Relaxed structures: Fm-3m CaTe(100) on I41/a AgTcO4(112)

5 cells of CaTe(100) on 2 of AgTcO4(112), with [031] along [1-31]; the film is strained by +4.0% and −4.2% in the plane and +0.2% along its normal. The learned potential PET-MAD placed the film on the substrate, for up to three pairs of terminations. DFT then relaxed up to 6 Å on each side of the interface, with the rest of the substrate held and the rest of the film rigid, and the same atoms of each slab alone.

The interface (32 Ag, 30 Ca, 128 O, 32 Tc and 30 Te atoms), relaxed in r2SCAN+rVV10:
252
Lattice="6.8126 7.3915 0 -6.8126 7.3915 0 0 0 57.6" pbc="T T F"
O -3.581 5.63 7.172
O 3.232 5.63 7.172
O 0.077 6.074 8.01
O 0.077 13.466 8.01
O -2.074 7.786 8.373
O 4.739 7.786 8.373
O 0.509 1.439 8.561
O 0.509 8.831 8.561
Tc -3.755 5.36 8.816
Tc 3.057 5.36 8.816
Tc -0.47 7.434 8.883
Tc 6.342 7.434 8.883
O 2.056 3.944 9.015
O 2.056 11.335 9.015
Ag -0.274 3.751 9.081
Ag -3.902 9.061 9.123
Ag 2.91 9.061 9.123
Ag -0.274 11.143 9.081
O -2.205 5 9.513
O 4.607 5 9.513
O -4.456 6.743 9.592
O 2.357 6.743 9.592
O -1.745 2.204 10.428
O -1.745 9.596 10.428
O -0.421 7.06 10.579
O 6.392 7.059 10.579
O -4.637 9.663 11.33
O 2.176 9.663 11.33
O 0.025 4.046 11.515
O 0.025 11.437 11.515
O -4.222 5.049 11.854
O 2.59 5.049 11.854
Ag -5.214 7.326 12.029
Ag 1.599 7.326 12.029
Tc 1.588 3.676 12.146
Ag -1.804 5.564 12.056
Ag 5.008 5.564 12.056
Tc -1.805 9.218 12.109
Tc 5.007 9.218 12.109
Tc 1.588 11.068 12.146
O -2.801 7.818 12.315
O 4.011 7.818 12.315
O -0.247 1.476 12.757
O -0.247 8.868 12.757
O -2.442 3.203 12.93
O -2.442 10.595 12.93
O 0.255 5.895 13.569
O 0.255 13.286 13.569
O 1.535 3.345 13.837
O 1.535 10.736 13.837
O -2.591 6.008 14.436
O 4.222 6.008 14.436
O -4.774 7.743 14.617
O 2.038 7.743 14.617
O -2.21 8.775 15.026
O 4.603 8.775 15.026
Ag 0.194 1.848 15.255
Ag -3.212 3.696 15.255
Tc 0.194 5.544 15.255
Tc -3.212 7.392 15.255
Tc 3.601 7.391 15.255
Ag 0.194 9.239 15.255
Ag -3.212 11.087 15.255
Tc 0.194 12.935 15.255
O -0.808 4.16 15.484
O -0.808 11.552 15.484
O 1.756 5.192 15.894
O 1.756 12.584 15.894
O -0.427 6.927 16.074
O 6.386 6.927 16.074
O -4.552 9.591 16.674
O 2.26 9.591 16.674
O -3.273 7.04 16.942
O 3.54 7.04 16.942
O -0.586 2.312 17.541
O -0.586 9.704 17.541
O -2.769 4.047 17.722
O -2.769 11.438 17.722
O -0.205 5.079 18.131
O -0.205 12.471 18.131
Tc -1.207 3.696 18.36
Ag -4.613 5.544 18.36
Ag 2.199 5.544 18.36
Ag -1.207 7.392 18.36
Ag 5.606 7.391 18.36
Tc -4.613 9.239 18.36
Tc 2.199 9.239 18.36
Tc -1.207 11.087 18.36
O -5.615 7.856 18.589
O 1.197 7.856 18.589
O -3.051 8.888 18.998
O 3.761 8.888 18.998
O 1.578 3.232 19.179
O 1.578 10.623 19.179
O -2.548 5.895 19.778
O 4.265 5.895 19.778
O -1.268 3.345 20.046
O -1.268 10.736 20.046
O -5.394 6.008 20.645
O 1.419 6.008 20.645
O -0.764 7.743 20.826
O 6.048 7.743 20.826
O -5.013 8.775 21.235
O 1.8 8.775 21.235
Ag 0.798 3.696 21.465
Tc -2.608 5.544 21.465
Tc 4.204 5.544 21.465
Tc -6.015 7.392 21.465
Tc 0.798 7.391 21.465
Ag -2.608 9.239 21.465
Ag 4.204 9.239 21.465
Ag 0.798 11.087 21.465
O -3.611 4.16 21.694
O 3.202 4.16 21.694
O -1.046 5.192 22.103
O -1.046 12.584 22.103
O -3.229 6.927 22.284
O 3.583 6.927 22.284
O -0.543 2.199 22.883
O -0.543 9.591 22.883
O -6.076 7.04 23.151
O 0.737 7.04 23.151
O -3.389 9.704 23.75
O 3.424 9.704 23.75
O 1.241 4.047 23.931
O 1.241 11.438 23.931
O -3.008 5.079 24.34
O 3.805 5.079 24.34
Tc -0.604 1.848 24.569
Tc 2.803 3.696 24.569
Ag -0.604 5.544 24.569
Ag -4.01 7.392 24.569
Ag 2.803 7.392 24.569
Tc -0.603 9.239 24.569
Tc 2.803 11.087 24.569
Ag -0.603 12.935 24.569
O -1.606 7.856 24.798
O 5.207 7.856 24.798
O 0.959 1.497 25.207
O 0.959 8.888 25.207
O -1.225 3.232 25.388
O -1.225 10.623 25.388
O -5.35 5.895 25.988
O 1.462 5.895 25.988
O 2.742 3.345 26.256
O 2.742 10.736 26.256
O -1.439 6.01 26.846
O 5.422 6.125 26.976
O -3.596 7.834 27.07
O 3.256 7.851 27.284
O -1.032 8.804 27.486
O -1.023 1.482 27.605
Ag -2.028 11.108 27.565
Ag 1.373 1.817 27.704
Ag -2.045 3.72 27.7
Tc 1.411 5.47 27.661
Tc -2.036 7.402 27.681
Ag 1.369 9.238 27.693
Tc 1.401 12.948 27.686
O 0.462 4.032 27.77
Tc 4.827 7.467 27.87
O 0.404 11.545 27.942
O 3.024 5.224 28.24
O -3.846 5.209 28.273
O 0.703 6.81 28.492
O -6.013 6.938 28.515
O -2.138 7.064 29.349
O 3.292 9.689 29.54
O 4.817 7.131 29.585
O -4.24 9.511 29.764
O -1.687 11.455 29.893
O -1.483 4.238 29.955
O 0.477 9.584 29.951
O 1.284 4.751 30.214
O 0.912 12.396 30.547
Tc -0.175 11.042 30.634
Ag -0.177 7.384 30.75
Ag 3.437 5.5 30.783
Tc -0.155 4.268 31.025
O 2.231 7.508 30.97
Tc 3.009 9.051 31.097
O -1.981 8.857 31.225
Tc -3.605 9.341 31.338
Ag 5.961 6.885 31.592
O 0.098 2.721 31.67
O 4.506 8.87 31.96
O 3.159 3.51 32.141
O 2.081 10.155 32.054
Ag -4.429 5.502 32.184
O -4.492 8.107 32.195
O -0.452 5.474 32.269
O -0.485 10.84 32.31
Te -0.464 13.479 34.128
Ca 0.904 10.301 34.191
Ca 4.955 9.021 34.316
Ca 3.603 4.363 34.352
Te -3.223 4.613 34.408
Te 2.307 7.362 34.421
Ca -0.431 5.987 34.522
Ca -4.585 7.679 34.539
Te -1.791 8.867 34.587
Te 0.838 3.075 34.7
Te 0.855 10.511 37.543
Ca -3.248 4.572 37.643
Te 3.614 4.566 37.61
Ca 2.217 7.513 37.585
Te 4.927 9.001 37.595
Ca -0.52 13.45 37.636
Ca 0.856 3.097 37.719
Te -0.516 6.036 37.692
Te -4.61 7.5 37.675
Ca -1.855 9 37.668
Te 0.854 3.086 40.811
Te -3.234 4.564 40.811
Ca 3.579 4.564 40.811
Ca -0.509 6.043 40.811
Ca -4.596 7.521 40.811
Te 2.216 7.521 40.811
Te -1.871 8.999 40.811
Ca 4.941 8.999 40.811
Ca 0.854 10.478 40.811
Te -0.509 13.434 40.811
Ca 0.854 3.086 43.999
Ca -3.234 4.564 43.999
Te 3.579 4.564 43.999
Te -0.509 6.043 43.999
Te -4.596 7.521 43.999
Ca 2.216 7.521 43.999
Ca -1.871 8.999 43.999
Te 4.941 8.999 43.999
Te 0.854 10.478 43.999
Ca -0.509 13.434 43.999
Te 0.856 3.088 47.149
Te -3.232 4.566 47.149
Te 2.218 7.523 47.149
Te -1.869 9.001 47.149
Te -0.507 13.436 47.149
Ca 3.582 4.566 47.205
Ca -0.506 6.045 47.205
Ca -4.593 7.523 47.205
Ca 4.944 9.001 47.205
Ca 0.857 10.48 47.205
Ca 0.859 3.084 50.243
Ca -3.228 4.562 50.243
Ca 2.222 7.519 50.243
Ca -1.866 8.997 50.243
Ca -0.503 13.432 50.243
Te 3.585 4.562 50.415
Te -0.503 6.041 50.415
Te -4.59 7.519 50.415
Te 4.947 8.997 50.415
Te 0.86 10.476 50.415

The strained slab of Fm-3m CaTe(100) alone (30 Ca and 30 Te atoms), relaxed in r2SCAN+rVV10:
60
Lattice="6.8126 7.3915 0 -6.8126 7.3915 0 0 0 30.24" pbc="T T F"
Te 0.86 3.113 7.113
Te -3.228 4.59 7.111
Te 2.222 7.545 7.112
Te -1.866 9.024 7.112
Te -0.501 13.459 7.112
Ca 3.586 4.587 7.286
Ca -0.503 6.069 7.287
Ca -4.59 7.545 7.286
Ca 4.948 9.023 7.286
Ca 0.86 10.501 7.287
Ca 0.859 3.113 10.318
Ca -3.228 4.59 10.318
Ca 2.221 7.547 10.318
Ca -1.866 9.028 10.319
Ca -0.504 13.462 10.319
Te 3.584 4.593 10.377
Te -0.505 6.07 10.376
Te -4.593 7.548 10.376
Te 4.947 9.026 10.375
Te 0.859 10.505 10.376
Te 0.859 3.114 13.525
Te -3.228 4.592 13.525
Ca 3.584 4.592 13.525
Ca -0.504 6.07 13.525
Ca -4.591 7.549 13.525
Te 2.221 7.549 13.525
Te -1.866 9.027 13.525
Ca 4.947 9.027 13.525
Ca 0.859 10.505 13.525
Te -0.504 13.462 13.525
Ca 0.859 3.114 16.713
Ca -3.228 4.592 16.713
Te 3.584 4.592 16.713
Te -0.504 6.07 16.713
Te -4.591 7.549 16.713
Ca 2.221 7.549 16.713
Ca -1.866 9.027 16.713
Te 4.947 9.027 16.713
Te 0.859 10.505 16.713
Ca -0.504 13.462 16.713
Te 0.861 3.115 19.864
Te -3.227 4.594 19.864
Ca 3.587 4.594 19.919
Ca -0.501 6.072 19.919
Ca -4.588 7.551 19.919
Te 2.223 7.55 19.864
Te -1.864 9.028 19.864
Ca 4.949 9.029 19.919
Ca 0.862 10.507 19.919
Te -0.502 13.463 19.864
Ca 0.864 3.112 22.957
Ca -3.223 4.59 22.957
Ca 2.227 7.546 22.957
Ca -1.861 9.025 22.957
Ca -0.498 13.46 22.957
Te 3.59 4.59 23.129
Te -0.498 6.068 23.129
Te -4.585 7.547 23.129
Te 4.952 9.025 23.129
Te 0.865 10.503 23.129
